Relaxed structures from a DFT study of Ti substituting for Si at the metastable form of the coincidence interface of C54 TiSi2(001) with N-terminated wurtzite AlN(000-1)

They can include metastable forms and reference structures, such as a clean host or a free molecule. Learned potentials proposed many of the starting structures, and made any amorphous part.

A periodic cell (Al36N36Si53Ti28), relaxed in r2SCAN with the first 30 atoms held:
153
Lattice="9.5153 0 0 4.7153 8.2648 0 0.8578 1.5843 25.1035" pbc="T T T"
N 3.264 2.288 20.747
N 4.846 5.055 20.742
N 11.171 5.067 20.727
N 8.016 5.071 20.821
N 9.573 7.799 20.839
N 6.41 7.801 20.876
N 6.425 2.31 20.958
N 9.617 2.317 20.951
N 12.746 7.788 20.97
Al 4.761 3.267 21.393
Al 11.278 3.281 21.377
Al 6.401 5.943 21.395
Al 12.765 5.861 21.38
Al 9.617 5.959 21.353
Al 7.999 8.756 21.404
Al 8.016 3.275 21.486
Al 11.121 8.715 21.503
Al 14.354 8.726 21.539
Si 3.304 4.128 23.579
Ti 5.778 2.685 23.942
Si 5.774 5.519 23.864
Si 10.285 5.495 23.869
Si 7.996 9.505 23.86
Ti 10.445 2.698 23.997
Si 8.1 3.957 23.974
Ti 8.064 6.863 24.004
Ti 12.829 6.898 23.989
Si 5.597 8.288 24.005
Si 10.604 8.311 23.977
Si 12.884 9.576 24.112
Si 3.592 1.777 0.893
Ti 10.791 3.165 0.855
Ti 8.375 7.295 0.95
Si 1.345 0.435 0.967
Si 6.048 0.424 1.004
Si 8.396 1.771 1.009
Ti 6.024 3.174 0.959
Si 3.684 4.564 0.955
Si 8.444 4.563 0.975
Si 5.962 5.91 0.989
Si 10.742 5.901 0.997
Ti 13.149 7.295 1.099
Si 3.662 0.447 3.078
Si 1.204 1.79 3.076
Si 5.964 1.78 3.098
Ti 3.618 3.152 3.079
Ti 8.368 3.177 3.12
Si 10.787 4.522 3.078
Si 6.021 4.556 3.116
Si 3.574 5.862 3.14
Si 8.32 5.916 3.102
Ti 5.966 7.307 3.115
Ti 10.737 7.286 3.114
Si 8.413 0.444 3.151
Ti 2.424 1.095 5.228
Ti 7.172 1.103 5.229
Si 4.826 2.496 5.207
Si 9.588 2.468 5.241
Si 2.376 3.808 5.216
Si 7.131 3.834 5.244
Ti 9.538 5.201 5.21
Si 7.176 6.615 5.243
Si 11.936 6.606 5.225
Si 4.737 7.969 5.25
Si 9.487 7.952 5.196
Ti 4.781 5.217 5.253
Ti 4.715 1.073 7.294
Ti 11.934 5.214 7.334
Si 9.507 6.597 7.319
Si 11.871 7.959 7.338
Ti 9.527 1.082 7.403
Si 2.425 2.496 7.391
Si 7.149 2.464 7.365
Si 4.731 3.79 7.362
Si 9.507 3.832 7.372
Ti 7.11 5.237 7.386
Si 4.758 6.65 7.374
Si 7.061 7.947 7.372
Si 10.619 8.675 9.304
Si 10.692 5.835 9.357
Si 3.498 1.72 9.536
Si 8.215 1.744 9.486
Ti 6.016 3.201 9.528
Si 3.687 4.603 9.506
Si 8.4 4.561 9.467
Si 5.87 6.041 9.545
Ti 8.279 7.224 9.529
Ti 10.643 3.048 9.575
Ti 13.018 7.317 9.592
Si 5.926 8.565 9.62
Ti 4.276 3.164 11.498
Ti 9.617 5.713 11.543
Ti 11.483 8.941 11.542
Si 9.364 0.803 11.576
Ti 8.262 3.209 11.575
Si 7.008 5.501 11.575
Si 8.736 8.765 11.616
Si 12.369 5.835 11.727
Si 11.262 3.652 11.908
N 6.467 5.949 13.348
N 8.082 8.744 13.399
N 14.442 8.738 13.393
N 4.852 3.243 13.507
N 12.813 6.01 13.521
N 8.082 3.198 13.609
N 9.638 6.005 13.625
N 11.262 8.755 13.557
N 11.213 3.246 13.678
Al 6.495 7.791 13.909
Al 6.461 2.334 14.043
Al 8.07 5.044 14.03
Al 4.887 5.064 14.005
Al 9.679 7.826 14.047
Al 12.842 7.844 14.039
Al 3.309 2.297 14.073
Al 9.638 2.279 14.098
Al 11.202 5.116 14.135
N 4.879 5.076 15.917
N 8.026 5.058 15.946
N 6.451 7.811 15.852
N 12.816 7.831 15.938
N 3.297 2.287 15.961
N 6.462 2.31 15.953
N 9.64 2.274 15.981
N 11.227 5.076 16.011
N 9.624 7.842 15.951
Al 4.888 3.226 16.475
Al 8.044 3.217 16.499
Al 11.217 3.215 16.491
Al 6.459 5.992 16.474
Al 9.606 5.999 16.469
Al 12.817 6.006 16.495
Al 8.022 8.718 16.486
Al 14.39 8.721 16.526
Al 11.213 8.751 16.504
N 4.881 3.221 18.372
N 8.041 3.215 18.424
N 11.199 3.215 18.381
N 6.446 5.996 18.367
N 9.599 5.992 18.364
N 12.796 6.006 18.381
N 8.002 8.716 18.378
N 11.201 8.74 18.43
N 14.36 8.73 18.438
Al 3.282 2.297 18.884
Al 4.863 5.064 18.885
Al 8.027 5.067 18.921
Al 11.193 5.069 18.858
Al 9.597 7.813 18.935
Al 6.452 2.309 18.992
Al 9.631 2.306 18.996
Al 6.43 7.809 18.978
Al 12.776 7.811 19.014

A periodic cell (Al36N36Si53Ti28), relaxed in r2SCAN with the first 30 atoms held:
153
Lattice="9.5153 0 0 4.7153 8.2648 0 0.8578 1.5843 25.1035" pbc="T T T"
N 3.264 2.288 20.747
N 4.846 5.055 20.742
N 11.171 5.067 20.727
N 8.016 5.071 20.821
N 9.573 7.799 20.839
N 6.41 7.801 20.876
N 6.425 2.31 20.958
N 9.617 2.317 20.951
N 12.746 7.788 20.97
Al 4.761 3.267 21.393
Al 11.278 3.281 21.377
Al 6.401 5.943 21.395
Al 12.765 5.861 21.38
Al 9.617 5.959 21.353
Al 7.999 8.756 21.404
Al 8.016 3.275 21.486
Al 11.121 8.715 21.503
Al 14.354 8.726 21.539
Si 3.304 4.128 23.579
Ti 5.778 2.685 23.942
Si 5.774 5.519 23.864
Si 10.285 5.495 23.869
Si 7.996 9.505 23.86
Ti 10.445 2.698 23.997
Si 8.1 3.957 23.974
Ti 8.064 6.863 24.004
Ti 12.829 6.898 23.989
Si 5.597 8.288 24.005
Si 10.604 8.311 23.977
Si 12.884 9.576 24.112
Si 3.611 1.784 0.903
Ti 10.81 3.173 0.851
Ti 8.391 7.302 0.95
Si 1.365 0.442 0.962
Si 6.064 0.429 1.009
Si 8.414 1.777 1.012
Ti 6.042 3.178 0.964
Si 3.701 4.57 0.958
Si 8.462 4.571 0.971
Si 5.979 5.915 0.993
Si 10.757 5.909 1.003
Ti 13.166 7.301 1.102
Si 3.723 0.451 3.077
Si 1.258 1.798 3.068
Si 6.026 1.783 3.119
Ti 3.68 3.156 3.091
Ti 8.423 3.183 3.118
Si 10.847 4.526 3.079
Si 6.079 4.562 3.117
Si 3.624 5.87 3.15
Si 8.376 5.917 3.103
Ti 6.023 7.314 3.111
Ti 10.792 7.294 3.127
Si 8.465 0.453 3.155
Ti 2.487 1.098 5.213
Si 4.89 2.481 5.238
Si 9.658 2.481 5.226
Si 2.446 3.803 5.226
Si 7.206 3.842 5.24
Ti 9.609 5.216 5.212
Si 7.248 6.63 5.234
Si 12.007 6.625 5.244
Si 4.802 7.975 5.24
Si 9.539 7.965 5.224
Ti 7.241 1.097 5.258
Ti 4.847 5.219 5.253
Ti 12.025 5.213 7.318
Si 9.608 6.608 7.332
Ti 4.904 1.062 7.375
Ti 9.665 1.093 7.37
Si 2.566 2.454 7.401
Si 7.258 2.487 7.367
Si 4.861 3.817 7.368
Si 9.621 3.845 7.361
Ti 7.209 5.25 7.37
Si 4.845 6.658 7.371
Si 7.175 7.973 7.361
Si 11.96 7.96 7.427
Si 8.416 1.808 9.392
Si 3.743 4.546 9.44
Si 8.488 4.578 9.446
Si 10.816 5.853 9.364
Si 3.806 1.7 9.534
Ti 10.777 3.063 9.534
Si 5.92 5.986 9.51
Ti 8.306 7.236 9.515
Ti 6.132 3.183 9.554
Si 10.666 8.43 9.587
Si 5.999 8.527 9.557
Ti 13.082 7.291 9.688
Ti 4.237 3.229 11.533
Ti 8.317 3.214 11.543
Ti 9.669 5.667 11.514
Ti 2.643 1.026 11.602
Si 6.926 1.008 11.564
Si 7.049 5.533 11.573
Si 14.077 8.957 11.573
Si 12.466 5.614 11.735
Si 11.228 3.571 11.968
N 11.181 8.791 13.331
N 6.442 5.943 13.357
N 14.339 8.722 13.428
N 4.826 3.24 13.521
N 12.765 5.997 13.537
N 7.932 8.776 13.478
N 8.057 3.206 13.602
N 9.612 6.044 13.567
N 11.136 3.264 13.753
Al 9.56 7.879 13.943
Al 6.432 2.355 14.011
Al 4.857 5.063 14.004
Al 8.052 5.051 14.015
Al 6.403 7.763 13.986
Al 12.734 7.83 13.999
Al 3.262 2.33 14.099
Al 9.578 2.273 14.133
Al 11.149 5.14 14.143
N 6.432 2.303 15.925
N 4.847 5.08 15.919
N 8.003 5.069 15.936
N 6.387 7.805 15.895
N 12.74 7.844 15.903
N 9.59 7.867 15.885
N 3.262 2.311 15.983
N 9.595 2.272 16.005
N 11.181 5.093 16.016
Al 4.861 3.231 16.472
Al 8.009 3.224 16.497
Al 11.176 3.228 16.493
Al 6.428 5.986 16.486
Al 9.574 6.027 16.461
Al 12.778 6.014 16.483
Al 7.985 8.73 16.464
Al 14.326 8.719 16.533
Al 11.161 8.757 16.507
N 4.868 3.224 18.37
N 8.016 3.221 18.421
N 11.176 3.221 18.384
N 6.429 5.994 18.373
N 9.577 6.007 18.358
N 12.778 6.013 18.373
N 7.983 8.718 18.365
N 11.175 8.744 18.427
N 14.329 8.729 18.441
Al 3.264 2.3 18.878
Al 4.845 5.066 18.884
Al 8.011 5.072 18.923
Al 11.174 5.076 18.854
Al 9.573 7.82 18.94
Al 6.434 2.314 18.996
Al 9.61 2.309 18.994
Al 6.411 7.811 18.972
Al 12.752 7.812 19.019

A periodic cell (Al36N36Si53Ti28), relaxed in r2SCAN with the first 30 atoms held:
153
Lattice="9.5153 0 0 4.7153 8.2648 0 0.8578 1.5843 25.1035" pbc="T T T"
N 3.264 2.288 20.747
N 4.846 5.055 20.742
N 11.171 5.067 20.727
N 8.016 5.071 20.821
N 9.573 7.799 20.839
N 6.41 7.801 20.876
N 6.425 2.31 20.958
N 9.617 2.317 20.951
N 12.746 7.788 20.97
Al 4.761 3.267 21.393
Al 11.278 3.281 21.377
Al 6.401 5.943 21.395
Al 12.765 5.861 21.38
Al 9.617 5.959 21.353
Al 7.999 8.756 21.404
Al 8.016 3.275 21.486
Al 11.121 8.715 21.503
Al 14.354 8.726 21.539
Si 3.304 4.128 23.579
Ti 5.778 2.685 23.942
Si 5.774 5.519 23.864
Si 10.285 5.495 23.869
Si 7.996 9.505 23.86
Ti 10.445 2.698 23.997
Si 8.1 3.957 23.974
Ti 8.064 6.863 24.004
Ti 12.829 6.898 23.989
Si 5.597 8.288 24.005
Si 10.604 8.311 23.977
Si 12.884 9.576 24.112
Si 3.641 1.845 0.911
Ti 10.839 3.233 0.854
Si 1.395 0.505 0.963
Si 6.098 0.496 1.013
Si 8.444 1.841 1.014
Ti 6.076 3.244 0.969
Si 3.731 4.633 0.963
Si 8.496 4.64 0.972
Si 6.009 5.982 0.998
Si 10.783 5.975 1.011
Ti 8.421 7.368 0.95
Ti 13.198 7.366 1.106
Si 3.76 0.535 3.08
Si 1.296 1.872 3.075
Si 6.058 1.864 3.126
Ti 3.714 3.238 3.099
Ti 8.457 3.265 3.12
Si 6.114 4.649 3.128
Si 10.885 4.603 3.086
Si 8.406 6.003 3.112
Ti 6.063 7.391 3.117
Ti 10.834 7.374 3.141
Si 8.507 0.533 3.158
Si 3.666 5.948 3.167
Ti 2.547 1.225 5.234
Si 4.943 2.624 5.247
Si 9.719 2.623 5.218
Si 2.506 3.944 5.248
Ti 9.662 5.354 5.218
Si 4.864 8.083 5.237
Si 9.597 8.097 5.226
Ti 7.304 1.227 5.263
Si 7.26 3.97 5.255
Ti 4.906 5.343 5.283
Si 12.065 6.728 5.273
Si 7.311 6.777 5.257
Ti 9.706 1.229 7.32
Si 9.669 6.763 7.336
Ti 4.99 1.219 7.351
Si 2.563 2.564 7.41
Si 7.343 2.634 7.39
Si 4.952 3.955 7.412
Si 9.654 3.998 7.361
Ti 12.082 5.345 7.405
Ti 7.281 5.39 7.38
Si 4.937 6.812 7.399
Si 12.041 8.102 7.413
Si 7.206 8.142 7.473
Si 3.856 1.938 9.435
Si 8.649 2.015 9.388
Si 10.847 6.24 9.446
Ti 11.005 3.627 9.513
Si 8.526 4.708 9.451
Si 3.991 4.828 9.543
Si 6.077 6.358 9.519
Si 10.821 8.699 9.493
Ti 6.176 3.305 9.621
Ti 8.48 7.379 9.6
Ti 13.211 7.535 9.684
Ti 1.493 0.853 9.875
Ti 3.978 3.213 11.518
Si 6.998 5.44 11.53
Si 12.365 5.737 11.526
Si 6.964 1 11.594
Ti 8.287 3.228 11.579
Ti 9.641 5.568 11.559
Si 8.12 8.867 11.649
Si 14.066 8.989 11.768
Si 10.79 2.846 11.855
N 6.417 5.894 13.32
N 11.174 8.723 13.338
N 12.725 5.894 13.402
N 4.754 3.167 13.469
N 7.984 8.631 13.489
N 14.29 8.623 13.534
N 11.164 3.073 13.624
N 9.632 5.915 13.56
N 7.996 3.16 13.653
Al 4.83 4.997 13.95
Al 6.378 2.295 13.998
Al 8.017 4.993 14.01
Al 6.388 7.699 13.966
Al 12.697 7.726 14.004
Al 9.611 7.751 13.964
Al 3.261 2.188 14.095
Al 9.523 2.205 14.135
Al 11.176 4.962 14.062
N 6.4 2.243 15.918
N 4.828 5.025 15.875
N 7.985 5.025 15.93
N 11.185 4.987 15.947
N 6.386 7.751 15.884
N 9.593 7.786 15.887
N 12.713 7.759 15.903
N 3.249 2.231 15.971
N 9.579 2.223 16.004
Al 9.58 5.945 16.438
Al 11.166 3.15 16.5
Al 4.84 3.178 16.463
Al 7.984 3.176 16.479
Al 6.411 5.937 16.473
Al 12.759 5.938 16.473
Al 7.982 8.655 16.473
Al 11.15 8.699 16.508
Al 14.313 8.659 16.512
N 9.582 5.963 18.34
N 4.856 3.195 18.361
N 8.005 3.19 18.41
N 11.171 3.183 18.383
N 6.418 5.961 18.363
N 12.766 5.968 18.36
N 7.982 8.68 18.368
N 11.169 8.711 18.424
N 14.32 8.692 18.428
Al 3.261 2.267 18.881
Al 4.838 5.036 18.886
Al 8.005 5.041 18.916
Al 11.169 5.038 18.862
Al 9.573 7.782 18.939
Al 6.426 2.287 18.994
Al 9.598 2.276 18.99
Al 6.402 7.781 18.971
Al 12.746 7.779 19.013

A periodic cell (Al36N36Si54Ti27), relaxed in r2SCAN with the first 30 atoms held:
153
Lattice="9.5153 0 0 4.7153 8.2648 0 0.8578 1.5843 25.1035" pbc="T T T"
N 3.264 2.288 20.747
N 4.846 5.055 20.742
N 11.171 5.067 20.727
N 8.016 5.071 20.821
N 9.573 7.799 20.839
N 6.41 7.801 20.876
N 6.425 2.31 20.958
N 9.617 2.317 20.951
N 12.746 7.788 20.97
Al 4.761 3.267 21.393
Al 11.278 3.281 21.377
Al 6.401 5.943 21.395
Al 12.765 5.861 21.38
Al 9.617 5.959 21.353
Al 7.999 8.756 21.404
Al 8.016 3.275 21.486
Al 11.121 8.715 21.503
Al 14.354 8.726 21.539
Si 3.304 4.128 23.579
Ti 5.778 2.685 23.942
Si 5.774 5.519 23.864
Si 10.285 5.495 23.869
Si 7.996 9.505 23.86
Ti 10.445 2.698 23.997
Si 8.1 3.957 23.974
Ti 8.064 6.863 24.004
Ti 12.829 6.898 23.989
Si 5.597 8.288 24.005
Si 10.604 8.311 23.977
Si 12.884 9.576 24.112
Si 3.634 1.837 0.91
Ti 10.832 3.224 0.855
Si 1.387 0.496 0.964
Si 6.091 0.487 1.012
Si 8.436 1.833 1.015
Ti 6.069 3.234 0.968
Si 3.725 4.623 0.964
Si 8.488 4.627 0.973
Si 6.003 5.971 0.997
Si 10.78 5.965 1.01
Ti 8.416 7.358 0.953
Ti 13.19 7.357 1.107
Si 3.749 0.521 3.085
Si 1.282 1.864 3.08
Si 6.045 1.853 3.128
Ti 3.701 3.225 3.101
Ti 8.446 3.252 3.125
Si 6.103 4.632 3.125
Si 10.868 4.592 3.083
Si 8.399 5.987 3.109
Ti 6.047 7.381 3.119
Ti 10.819 7.363 3.137
Si 8.491 0.522 3.16
Si 3.651 5.937 3.163
Ti 2.531 1.204 5.231
Si 4.926 2.598 5.248
Si 9.695 2.593 5.234
Si 2.492 3.936 5.236
Ti 9.649 5.333 5.219
Si 7.292 6.742 5.247
Si 4.843 8.073 5.25
Si 9.584 8.076 5.236
Ti 7.286 1.21 5.267
Si 7.248 3.952 5.256
Ti 4.894 5.33 5.271
Si 12.049 6.725 5.264
Ti 4.933 1.192 7.377
Ti 9.712 1.203 7.373
Si 2.575 2.599 7.364
Si 7.282 2.617 7.389
Si 4.904 3.943 7.401
Si 9.638 3.977 7.356
Ti 12.041 5.337 7.377
Ti 7.25 5.368 7.381
Si 9.651 6.736 7.356
Si 4.901 6.784 7.385
Si 7.229 8.079 7.398
Si 12.001 8.079 7.415
Si 3.765 1.95 9.449
Si 8.527 1.972 9.397
Si 10.827 6.16 9.447
Ti 10.927 3.452 9.47
Si 8.517 4.682 9.451
Si 3.874 4.784 9.512
Si 6.009 6.162 9.524
Si 10.77 8.647 9.525
Ti 6.131 3.32 9.602
Ti 8.377 7.369 9.607
Ti 13.19 7.512 9.664
Si 6.08 8.685 9.653
Ti 3.99 3.265 11.511
Si 3.132 0.742 11.626
Si 6.983 0.988 11.57
Ti 8.315 3.205 11.569
Si 7.013 5.445 11.558
Ti 9.666 5.535 11.551
Si 12.375 5.73 11.58
Si 9.429 0.777 11.698
Si 10.928 2.793 11.872
N 6.433 5.887 13.34
N 11.181 8.729 13.321
N 12.752 5.925 13.445
N 4.762 3.174 13.47
N 14.322 8.627 13.481
N 7.971 8.656 13.459
N 8.02 3.155 13.641
N 9.63 5.931 13.552
N 11.152 3.112 13.653
Al 9.605 7.768 13.942
Al 6.39 2.301 13.987
Al 4.839 5.002 13.965
Al 8.033 4.99 14.016
Al 6.399 7.698 13.975
Al 12.721 7.748 13.992
Al 3.259 2.215 14.097
Al 9.542 2.204 14.135
Al 11.183 4.996 14.06
N 6.408 2.252 15.911
N 4.838 5.029 15.887
N 7.995 5.026 15.932
N 6.392 7.756 15.886
N 9.593 7.8 15.873
N 12.727 7.78 15.896
N 3.255 2.241 15.973
N 9.586 2.224 16.004
N 11.189 5.005 15.951
Al 9.585 5.958 16.436
Al 4.848 3.184 16.464
Al 7.993 3.178 16.48
Al 11.171 3.164 16.494
Al 6.42 5.939 16.475
Al 12.766 5.952 16.466
Al 7.987 8.666 16.472
Al 11.155 8.708 16.499
Al 14.32 8.666 16.52
N 9.584 5.971 18.339
N 4.861 3.197 18.362
N 8.01 3.192 18.411
N 11.174 3.189 18.38
N 6.423 5.965 18.365
N 12.77 5.977 18.358
N 7.985 8.685 18.367
N 11.172 8.716 18.419
N 14.325 8.697 18.432
Al 3.263 2.272 18.88
Al 4.841 5.04 18.884
Al 8.01 5.044 18.916
Al 11.173 5.045 18.859
Al 9.576 7.788 18.938
Al 6.43 2.289 18.994
Al 9.603 2.281 18.99
Al 6.407 7.784 18.971
Al 12.748 7.783 19.013

A periodic cell (Al36N36Si53Ti28), relaxed in r2SCAN with the first 30 atoms held:
153
Lattice="9.5153 0 0 4.7153 8.2648 0 0.8578 1.5843 25.1035" pbc="T T T"
N 3.264 2.288 20.747
N 4.846 5.055 20.742
N 11.171 5.067 20.727
N 8.016 5.071 20.821
N 9.573 7.799 20.839
N 6.41 7.801 20.876
N 6.425 2.31 20.958
N 9.617 2.317 20.951
N 12.746 7.788 20.97
Al 4.761 3.267 21.393
Al 11.278 3.281 21.377
Al 6.401 5.943 21.395
Al 12.765 5.861 21.38
Al 9.617 5.959 21.353
Al 7.999 8.756 21.404
Al 8.016 3.275 21.486
Al 11.121 8.715 21.503
Al 14.354 8.726 21.539
Si 3.304 4.128 23.579
Ti 5.778 2.685 23.942
Si 5.774 5.519 23.864
Si 10.285 5.495 23.869
Si 7.996 9.505 23.86
Ti 10.445 2.698 23.997
Si 8.1 3.957 23.974
Ti 8.064 6.863 24.004
Ti 12.829 6.898 23.989
Si 5.597 8.288 24.005
Si 10.604 8.311 23.977
Si 12.884 9.576 24.112
Si 3.614 1.793 0.903
Ti 10.811 3.182 0.852
Ti 8.394 7.314 0.949
Si 6.069 0.442 1.01
Si 1.368 0.452 0.96
Si 8.417 1.784 1.012
Ti 6.047 3.187 0.968
Si 3.702 4.579 0.96
Si 8.465 4.582 0.969
Si 5.983 5.926 0.992
Si 10.76 5.921 1.002
Ti 13.169 7.311 1.103
Si 3.723 0.464 3.076
Si 1.256 1.809 3.066
Si 6.022 1.794 3.125
Ti 3.68 3.169 3.092
Ti 8.42 3.198 3.113
Si 10.844 4.538 3.074
Si 6.075 4.575 3.124
Si 8.376 5.935 3.098
Ti 6.02 7.325 3.109
Ti 10.792 7.305 3.128
Si 8.459 0.465 3.157
Si 3.625 5.885 3.156
Ti 2.487 1.115 5.21
Si 4.885 2.507 5.245
Si 9.657 2.514 5.212
Si 2.45 3.841 5.222
Si 7.206 3.857 5.248
Ti 9.609 5.237 5.203
Si 7.246 6.631 5.219
Si 4.808 7.989 5.236
Si 9.547 7.987 5.22
Ti 7.245 1.122 5.267
Ti 4.848 5.237 5.264
Si 12.008 6.639 5.255
Ti 9.644 1.128 7.324
Si 9.622 6.623 7.319
Si 7.193 7.977 7.34
Ti 4.888 1.08 7.366
Si 2.546 2.488 7.357
Si 7.245 2.519 7.398
Si 4.851 3.833 7.394
Si 9.604 3.872 7.353
Ti 12.024 5.234 7.356
Ti 7.208 5.265 7.373
Si 4.843 6.694 7.38
Si 11.96 7.987 7.417
Si 10.78 5.95 9.386
Si 6.135 8.607 9.441
Si 3.705 1.755 9.489
Si 8.446 1.85 9.453
Ti 10.83 3.161 9.478
Si 3.797 4.616 9.514
Si 8.501 4.586 9.456
Si 5.926 6.025 9.526
Ti 8.358 7.237 9.504
Si 10.724 8.556 9.532
Ti 6.087 3.181 9.585
Ti 13.119 7.372 9.645
Si 7.065 0.92 11.535
Ti 4.009 3.154 11.518
Ti 9.635 5.71 11.547
Ti 9.75 0.94 11.558
Ti 8.307 3.244 11.633
Si 7.012 5.521 11.57
Si 7.699 8.891 11.609
Si 12.353 5.569 11.696
Si 10.98 3.513 11.963
N 6.429 5.935 13.345
N 11.199 8.764 13.331
N 4.775 3.201 13.467
N 12.76 5.979 13.48
N 8.011 8.708 13.487
N 14.372 8.739 13.514
N 8.022 3.221 13.632
N 9.605 6.027 13.594
N 11.177 3.23 13.742
Al 6.4 2.325 13.984
Al 4.837 5.032 13.969
Al 8.033 5.066 14.042
Al 6.417 7.77 13.98
Al 9.621 7.845 13.99
Al 12.771 7.83 13.969
Al 3.257 2.263 14.114
Al 9.576 2.279 14.142
Al 11.16 5.112 14.126
N 6.422 2.289 15.911
N 4.845 5.061 15.894
N 7.999 5.065 15.95
N 6.409 7.79 15.901
N 9.607 7.848 15.915
N 12.746 7.824 15.894
N 3.262 2.281 15.989
N 9.592 2.279 16.014
N 11.188 5.075 16.004
Al 4.859 3.216 16.47
Al 7.999 3.215 16.492
Al 11.179 3.216 16.497
Al 6.421 5.977 16.484
Al 9.583 6.008 16.465
Al 12.78 6.002 16.475
Al 7.995 8.705 16.485
Al 11.178 8.744 16.508
Al 14.334 8.71 16.507
N 4.867 3.217 18.368
N 8.012 3.215 18.42
N 11.18 3.215 18.386
N 6.425 5.986 18.373
N 9.581 5.995 18.361
N 12.78 6.004 18.369
N 7.988 8.709 18.379
N 11.182 8.739 18.429
N 14.333 8.723 18.43
Al 3.266 2.293 18.879
Al 4.844 5.059 18.885
Al 8.01 5.065 18.92
Al 11.178 5.068 18.855
Al 9.58 7.811 18.939
Al 6.434 2.308 18.996
Al 9.609 2.302 18.986
Al 6.409 7.805 18.97
Al 12.759 7.807 19.013

A periodic cell (Al36N36Si53Ti28), relaxed in r2SCAN with the first 30 atoms held:
153
Lattice="9.5153 0 0 4.7153 8.2648 0 0.8578 1.5843 25.1035" pbc="T T T"
N 3.264 2.288 20.747
N 4.846 5.055 20.742
N 11.171 5.067 20.727
N 8.016 5.071 20.821
N 9.573 7.799 20.839
N 6.41 7.801 20.876
N 6.425 2.31 20.958
N 9.617 2.317 20.951
N 12.746 7.788 20.97
Al 4.761 3.267 21.393
Al 11.278 3.281 21.377
Al 6.401 5.943 21.395
Al 12.765 5.861 21.38
Al 9.617 5.959 21.353
Al 7.999 8.756 21.404
Al 8.016 3.275 21.486
Al 11.121 8.715 21.503
Al 14.354 8.726 21.539
Si 3.304 4.128 23.579
Ti 5.778 2.685 23.942
Si 5.774 5.519 23.864
Si 10.285 5.495 23.869
Si 7.996 9.505 23.86
Ti 10.445 2.698 23.997
Si 8.1 3.957 23.974
Ti 8.064 6.863 24.004
Ti 12.829 6.898 23.989
Si 5.597 8.288 24.005
Si 10.604 8.311 23.977
Si 12.884 9.576 24.112
Si 3.599 1.805 0.892
Ti 10.801 3.195 0.854
Ti 8.384 7.324 0.948
Si 1.353 0.464 0.966
Si 6.056 0.451 1.006
Si 8.406 1.8 1.008
Ti 6.033 3.202 0.96
Si 3.693 4.599 0.963
Si 8.455 4.593 0.973
Si 5.969 5.938 0.99
Si 10.751 5.934 1
Ti 13.158 7.324 1.1
Si 3.671 0.482 3.073
Si 8.414 0.487 3.149
Si 1.204 1.829 3.068
Si 5.967 1.814 3.104
Ti 3.618 3.189 3.078
Ti 8.368 3.215 3.116
Si 6.022 4.592 3.117
Si 10.78 4.564 3.082
Si 8.323 5.947 3.104
Ti 5.968 7.343 3.115
Ti 10.743 7.323 3.124
Si 3.563 5.904 3.154
Ti 2.429 1.141 5.213
Ti 7.177 1.144 5.239
Si 4.824 2.549 5.205
Si 9.581 2.522 5.234
Si 2.392 3.887 5.202
Si 7.146 3.891 5.239
Ti 9.55 5.27 5.227
Si 7.186 6.67 5.245
Si 4.737 8.027 5.245
Si 9.489 8.001 5.203
Ti 4.787 5.285 5.253
Si 11.944 6.7 5.278
Ti 4.748 1.137 7.281
Si 2.423 2.553 7.34
Si 4.726 3.877 7.344
Ti 11.92 5.262 7.34
Ti 9.567 1.153 7.384
Si 7.121 2.497 7.355
Si 9.537 3.888 7.355
Ti 7.112 5.291 7.384
Si 4.721 6.748 7.385
Si 9.518 6.705 7.373
Si 7.048 7.997 7.366
Si 11.819 8.073 7.483
Si 8.166 1.742 9.391
Si 3.538 1.864 9.384
Si 8.461 4.601 9.445
Si 10.724 6.004 9.382
Ti 10.669 3.112 9.536
Ti 6.032 3.4 9.479
Si 3.707 4.657 9.498
Si 5.827 6.093 9.522
Ti 8.156 7.231 9.582
Ti 12.994 7.359 9.746
Si 5.924 8.628 9.671
Ti 10.413 8.776 9.743
Ti 4.272 3.119 11.478
Ti 8.187 3.167 11.541
Si 7.005 5.464 11.548
Ti 9.637 5.675 11.527
Si 9.373 0.814 11.631
Si 8.328 8.819 11.58
Si 12.442 5.632 11.73
Si 11.723 8.962 11.74
Si 11.279 3.545 11.921
N 6.475 5.91 13.347
N 8.088 8.676 13.425
N 14.446 8.707 13.422
N 4.875 3.179 13.488
N 12.835 5.944 13.523
N 11.302 8.697 13.502
N 8.082 3.171 13.612
N 9.658 5.977 13.585
N 11.204 3.2 13.694
Al 6.491 7.737 13.931
Al 3.315 2.256 14.047
Al 6.48 2.297 14.04
Al 4.91 5.002 13.997
Al 8.079 5.012 14.01
Al 9.684 7.782 14.03
Al 12.871 7.768 14.05
Al 9.629 2.251 14.112
Al 11.211 5.073 14.124
N 3.304 2.258 15.946
N 6.471 2.269 15.945
N 4.891 5.036 15.912
N 8.04 5.037 15.935
N 6.454 7.78 15.862
N 9.643 7.818 15.929
N 12.82 7.795 15.937
N 9.64 2.247 15.99
N 11.23 5.048 16.001
Al 4.894 3.19 16.471
Al 8.049 3.195 16.497
Al 11.223 3.187 16.485
Al 6.468 5.96 16.474
Al 9.617 5.974 16.468
Al 12.825 5.967 16.492
Al 8.031 8.694 16.478
Al 11.224 8.72 16.517
Al 14.393 8.695 16.531
N 4.887 3.201 18.369
N 8.042 3.202 18.421
N 11.204 3.199 18.376
N 6.45 5.979 18.366
N 9.603 5.98 18.36
N 12.801 5.987 18.377
N 8.009 8.7 18.371
N 11.206 8.723 18.432
N 14.362 8.713 18.439
Al 3.286 2.282 18.884
Al 4.868 5.047 18.886
Al 8.03 5.054 18.923
Al 11.197 5.053 18.858
Al 9.6 7.799 18.94
Al 6.456 2.296 18.996
Al 9.634 2.293 18.995
Al 6.434 7.794 18.977
Al 12.781 7.793 19.018
